Relaxed surfaces of K2Ni3F8 (R-3m)

Miller indices refer to the conventional cell with roughly a = 6.2 Å, c = 17.9 Å. A slab's termination, or an adsorbate's site, needn't be the most stable one. Unless it was free, the lattice is the bulk crystal's, which may come from another functional.

A (0001) slab (16 F, 4 K and 6 Ni atoms, net moment 12 μB), relaxed in r2SCAN+U:
26
Lattice="6.1787 0 0 -3.0893 5.3509 0 0 0 26.7114" pbc="T T F"
K 0 0 8.025
F 0 3.567 9.341
F 1.712 0.988 9.387
F 4.467 0.988 9.387
F 3.089 3.374 9.387
Ni 3.089 0.007 10.429
Ni 1.55 2.672 10.429
Ni 4.628 2.672 10.429
F 3.089 1.784 11.507
F 0 1.974 11.486
F -1.38 4.364 11.486
F 1.38 4.364 11.486
K 0 0 13.075
K 0 3.567 13.636
F 0 1.593 15.226
F 3.089 1.784 15.204
F -1.709 4.554 15.226
F 1.709 4.554 15.226
Ni 1.55 0.895 16.283
Ni 4.628 0.895 16.283
Ni 3.089 3.561 16.283
F 3.089 0.193 17.324
F 1.712 2.579 17.324
F 4.467 2.579 17.324
F 0 0 17.371
K 0 3.567 18.687

A (10-11) slab (24 F, 6 K and 9 Ni atoms, net moment 18 μB), relaxed in r2SCAN+U with the first 13 atoms held:
39
Lattice="6.1787 0 0 -3.0893 6.1242 0 0 0 29.6715" pbc="T T F"
F 0 5.627 12.899
F 3.089 5.682 13.081
Ni 1.545 0.779 13.442
Ni 4.634 0.779 13.442
F 3.089 2 13.804
F 0 2.056 13.986
K 3.089 4.09 15.231
F 1.38 0.254 15.367
F 4.799 0.254 15.367
Ni 0 1.558 16.002
F -1.38 2.863 16.636
F 1.38 2.863 16.636
K 0 5.151 16.773
F 0 4.204 7.852
F 3.089 4.054 8.055
Ni -1.568 5.243 8.433
Ni 1.568 5.243 8.433
F 0 0.372 8.468
F 3.089 0.41 8.885
K 0 2.44 9.87
F -1.358 4.772 10.319
F 1.358 4.772 10.319
Ni 0 6.115 10.916
F 1.688 1.294 11.501
F 4.491 1.294 11.501
K 3.089 3.548 11.673
F 0 1.078 18.042
F 3.089 1.135 18.224
Ni 1.542 2.362 18.562
Ni 4.636 2.362 18.562
F 0 3.586 18.909
F 3.089 3.676 18.971
K 0 5.683 20.355
F 1.732 1.953 20.528
F 4.446 1.953 20.528
Ni 3.089 3.393 20.977
F -1.779 4.59 21.686
F 1.779 4.59 21.686
K 0 0.671 21.915

A (21-34) slab (48 F, 12 K and 18 Ni atoms, net moment 36 μB), relaxed in r2SCAN+U with the first 30 atoms held:
78
Lattice="6.8593 0 0 -1.2937 15.3706 0 0 0 26.7791" pbc="T T F"
F -0.899 10.947 11.454
F 3.177 2.997 11.65
Ni 5.566 12.887 11.756
F 2.388 7.406 11.862
F 5.171 14.826 12.058
K 0.967 9.585 12.487
F 0.542 13.464 12.536
Ni 1.391 0.117 12.675
F 4.717 5.875 12.667
Ni 4.174 7.802 12.675
F 3.631 9.729 12.682
F 0.947 2.141 12.813
K 0.522 6.02 12.862
F 3.177 0.779 13.292
F 5.96 8.199 13.488
Ni 2.783 2.718 13.593
F 5.171 12.608 13.699
F 2.388 4.657 13.895
K 3.749 14.786 14.324
F 4.618 3.295 14.373
Ni 4.174 5.319 14.512
F 0.641 11.077 14.504
Ni 0.098 13.004 14.512
F -0.445 14.931 14.519
F 3.73 7.342 14.65
K 3.305 11.222 14.7
F 5.96 5.98 15.129
F 1.884 13.4 15.325
Ni 5.566 7.92 15.43
F 2.388 2.439 15.536
F 0.806 1.046 7.285
Ni 0.392 2.593 8.122
F -0.114 4.461 8.214
F 2.108 12.325 8.478
K 0.78 14.564 8.587
F 2.065 3.24 8.979
K 0.253 10.789 9.012
F 4.513 10.882 9.011
Ni 1.456 5.2 9.146
F 3.365 14.606 9.054
Ni 3.836 12.765 9.192
F 1.026 7.102 9.269
F 3.251 5.924 9.401
F -1.094 13.157 9.78
F 6.529 2.277 9.907
Ni 2.751 7.734 9.982
F 2.32 9.619 10.188
K 5.008 4.481 10.464
F 4.575 8.282 10.68
F 1.901 0.684 10.803
K 4.606 0.79 10.939
Ni 1.414 2.606 10.883
F 0.832 4.537 10.878
Ni 4.134 10.315 10.85
F 3.673 12.278 11.174
F 5.186 9.865 15.776
F 0.608 8.523 16.028
K 0.919 4.622 16.287
Ni 0.152 10.485 16.337
F 4.696 0.819 16.36
Ni 4.162 2.847 16.37
F 3.63 4.786 16.372
F -0.348 12.49 16.49
K 0.495 1.123 16.579
F 1.956 11.221 17.017
F 5.917 3.126 17.077
Ni 1.428 13.084 17.201
F 5.371 7.658 17.425
F 0.737 14.845 17.749
Ni 3.753 0.321 17.939
Ni 0.445 8.049 18.004
F 3.037 13.851 18.059
F 3.351 2.147 18.152
F 0.885 6.21 18.209
F -0.217 9.932 18.192
K 4.032 10.027 18.162
K 3.465 6.234 18.446
F 2.195 8.469 18.696

A (11-23) slab (32 F, 8 K and 12 Ni atoms, net moment 24 μB), relaxed in r2SCAN+U with the first 21 atoms held:
52
Lattice="6.8593 0 0 2.7828 10.3336 0 0 0 26.4908" pbc="T T F"
K 5.043 9.725 11.251
Ni 6.859 2.771 11.383
Ni 8.251 7.938 11.383
K 4.599 6.15 11.515
F 1.935 6.043 11.733
F 0.395 0.916 12.025
F 5.024 2.341 12.254
F 6.465 7.692 12.254
Ni 5.468 0.375 12.75
F 7.254 3.391 13.245
F 8.695 8.742 13.245
F 6.465 10.167 13.474
F 4.925 5.04 13.766
K 2.26 4.933 13.984
Ni 5.468 3.145 14.116
Ni 6.859 8.312 14.116
K 1.816 1.358 14.248
F 6.011 1.251 14.466
F 7.254 6.457 14.758
F 3.682 2.9 14.986
F 5.024 7.883 14.986
F 8.965 8.879 7.568
F 3.441 2.682 8.053
K 5.303 4.24 8.342
F 7.918 4.229 8.333
K 4.776 0.49 8.574
Ni 2.555 7.545 8.706
Ni 1.721 2.392 8.852
F 2.194 0.562 9.084
F 3.217 5.794 9.206
F 6.65 2.135 9.49
F 7.704 7.057 9.569
Ni 1.427 5.121 10.042
F 3.151 8.185 10.447
F 1.902 3.258 10.7
F 6.464 4.617 10.707
F 7.739 9.821 11.008
Ni 5.464 5.956 15.493
F 5.927 3.985 15.956
F 7.234 8.915 15.978
F 3.661 5.362 16.285
F 2.121 0.308 16.502
K 6.344 0.058 16.757
Ni 4.154 3.543 16.775
Ni 5.436 8.65 16.894
F 5.968 6.751 17.226
K 8.562 6.839 17.241
F 3.633 8.435 17.541
F 4.813 1.887 17.609
F 2.528 2.942 17.727
Ni 3.083 1.106 17.946
F 6.236 9.68 18.494

A (20-25) slab (40 F, 10 K and 15 Ni atoms, net moment 30 μB), relaxed in r2SCAN+U:
65
Lattice="6.1787 0 0 -3.0893 14.7252 0 0 0 25.1283" pbc="T T F"
K 0 11.595 7.761
F 0 2.054 8.045
F 0 14.322 8.202
F -1.307 6.724 8.257
F 1.307 6.724 8.257
F 3.089 14.31 8.294
Ni 1.515 0.843 8.422
Ni 4.663 0.843 8.422
F 3.089 2.154 8.379
Ni 0 8.091 8.497
F -1.355 9.588 8.467
F 1.355 9.588 8.467
K 0 4.596 8.642
K 3.089 6.154 9.816
F 1.722 1.013 10.341
F 4.456 1.013 10.341
F 0 11.143 10.297
Ni -1.554 9.853 10.417
Ni 1.554 9.853 10.417
Ni 3.089 2.502 10.481
F 0 8.496 10.516
F 3.089 8.588 10.54
F 3.089 11.259 10.498
F 1.683 3.889 10.562
F 4.496 3.889 10.562
K 0 13.524 11.01
K 0 0.398 12.137
F 3.089 5.378 12.446
F -1.71 10.051 12.416
F 1.71 10.051 12.416
F 3.089 2.733 12.503
Ni 1.545 4.122 12.564
Ni 4.634 4.122 12.564
F 0 5.511 12.625
Ni 3.089 11.485 12.564
F 0 2.866 12.682
F -1.71 12.918 12.713
F 1.71 12.918 12.713
K 3.089 7.846 12.991
K 0 9.445 14.118
F 1.407 4.355 14.567
F 4.772 4.355 14.567
Ni 0 5.742 14.647
F 3.089 11.71 14.631
F 3.089 14.381 14.589
F 0 14.473 14.612
Ni -1.554 13.116 14.711
Ni 1.554 13.116 14.711
F -1.367 7.231 14.788
F 1.367 7.231 14.788
F 0 11.826 14.831
K 0 2.09 15.312
K 3.089 3.648 16.486
Ni 3.089 0.153 16.632
F 0 6.089 16.75
Ni 1.574 7.401 16.707
Ni 4.605 7.401 16.707
F -1.355 13.381 16.662
F 1.355 13.381 16.662
F 3.089 8.659 16.834
F 1.782 1.52 16.871
F 4.396 1.52 16.871
F 0 8.647 16.926
F 3.089 6.19 17.083
K 0 11.374 17.367

A (12-32) slab (48 F, 12 K and 18 Ni atoms, net moment 36 μB), relaxed in r2SCAN+U with the first 29 atoms held:
78
Lattice="9.2318 0 0 3.174 10.6455 0 0 0 27.4988" pbc="T T F"
F 5.573 0.869 11.722
F 2.698 1.243 11.835
F 2.47 6.086 11.862
K 6.591 6.663 12.037
F 9.121 6.691 12.045
Ni 6.203 2.633 12.429
Ni 3.174 7.956 12.429
F 6.458 9.221 12.812
K 8.989 9.248 12.821
F 9.708 4.023 13.023
F 3.878 9.825 12.996
F 6.833 4.397 13.136
Ni 10.338 5.883 13.414
F 4.611 7.369 13.693
F 7.567 1.94 13.833
F 10.968 7.742 13.806
K 2.456 2.517 14.008
F 4.986 2.545 14.016
Ni 8.271 3.81 14.4
Ni 5.242 9.133 14.4
F 2.323 5.074 14.783
K 4.853 5.102 14.792
F 8.974 5.679 14.967
F 8.747 10.523 14.994
F 2.698 0.251 15.107
Ni 6.203 1.737 15.385
F 9.708 3.223 15.664
F 6.833 3.596 15.777
F 6.606 8.44 15.804
F 4.97 9.418 7.518
K 2.513 4.333 8.096
F 7.762 3.771 8.212
F 4.918 4.458 8.185
Ni 2.155 0.142 8.656
K 4.814 7.091 8.664
Ni 8.27 5.447 8.934
F 2.366 6.731 8.932
F 5.449 1.667 9.015
F 2.629 1.95 9.13
F 8.801 7.239 9.259
Ni 6.094 3.53 9.403
K 7.332 0.039 9.722
F 9.856 4.881 9.843
F 6.643 5.43 9.916
F 0.789 0.113 10.047
F 6.65 10.202 9.986
Ni 10.395 6.778 10.445
Ni 4.142 1.473 10.477
F 7.337 2.688 10.792
K 9.842 2.614 10.934
F 4.779 3.304 11.049
F 4.612 8.178 11.033
F 10.982 8.587 11.146
Ni 5.226 10.013 11.489
K 10.818 9.123 15.945
F 4.079 9.079 16.011
Ni 10.287 5.012 16.318
Ni 7.286 10.272 16.357
F 7.432 1.02 16.831
F 4.755 1.561 16.839
F 4.583 6.311 16.997
F 10.757 6.827 17.01
K 0.891 1 17.231
Ni 5.286 8.212 17.423
F 2.533 4.443 17.673
F 8.805 9.822 17.722
F 6.004 10.047 17.816
F 9.112 4.903 17.992
K 6.506 4.701 18.125
Ni 6.05 0.998 18.21
Ni 3.042 6.391 18.164
F 6.541 7.249 18.559
F 3.655 8.14 18.627
K 8.952 7.522 18.902
Ni 1.259 4.19 19.165
F 6.252 2.442 19.292
F 0.912 2.425 19.351
F 1.833 5.956 19.695

A (21-31) slab (48 F, 12 K and 18 Ni atoms, net moment 36 μB), relaxed in r2SCAN+U with the first 29 atoms held:
78
Lattice="6.8593 0 0 -1.4891 14.0547 0 0 0 27.2693" pbc="T T F"
F 4.471 6.875 11.453
K 3.554 11.618 11.798
F -0.641 11.381 11.852
F 0.395 2.344 12.136
Ni 5.468 3.248 12.101
F 3.682 4.152 12.066
F 3.228 9.17 12.35
K 5.893 8.933 12.403
F 4.976 13.675 12.749
F 2.241 6.763 12.892
Ni 4.077 5.817 13.105
Ni -0.098 12.844 13.105
F 5.912 4.87 13.319
F 1.688 12.013 13.462
K 2.26 2.701 13.808
F 4.925 2.464 13.861
F 4.471 7.482 14.145
Ni 2.685 8.385 14.11
F 0.899 9.289 14.075
K 4.599 0.016 14.413
F 1.935 0.253 14.359
F 3.682 4.758 14.758
F -0.542 11.901 14.901
Ni 5.468 3.927 15.115
Ni 1.294 10.954 15.115
F 3.129 10.007 15.328
F 0.395 3.096 15.471
K -0.522 7.838 15.817
F 2.142 7.601 15.87
F 4.261 6.627 7.564
K 2.259 1.285 7.781
F 4.854 1.017 7.904
F 0.949 8.085 7.979
Ni 2.682 7.264 8.189
K 3.2 12.622 8.3
F 0.619 12.962 8.421
F 3.574 3.194 8.821
Ni 5.268 2.393 9.188
F -0.591 10.422 9.176
Ni 1.116 9.557 9.307
F 0.306 1.737 9.407
K 6.029 6.479 9.393
F 3.04 8.783 9.402
F 2.144 6.274 9.766
F 4.972 13.074 10.031
F 1.74 11.214 10.093
Ni -0.081 12.171 10.058
F 5.922 3.991 10.274
K 1.766 3.814 10.411
F 0.829 8.344 10.801
F 5.004 1.559 11.006
Ni 0.008 0.666 11.097
Ni 2.671 7.682 11.148
F 0.344 13.8 11.321
F 6.431 0.35 16.133
Ni -0.135 13.5 16.092
F 1.658 12.626 16.184
F 5.967 5.401 16.367
K 1.78 5.122 16.528
F 0.892 9.916 16.795
F 5.022 2.962 16.895
Ni -0.02 2.037 17.116
Ni 2.717 9.109 17.145
F 1.829 1.109 17.253
F 4.561 8.222 17.511
F -0.668 12.729 17.909
Ni 5.482 4.554 18.073
K 3.313 13.095 18.149
F 0.331 3.668 18.221
F 3.611 5.131 18.209
F 3.424 10.548 18.23
K -0.907 10.279 18.548
F 2.298 7.84 18.699
F 6.53 1.032 18.83
Ni 3.95 6.929 18.786
Ni 1.39 0.213 18.964
F 5.655 6.164 19.222
F 1.42 13.697 19.785
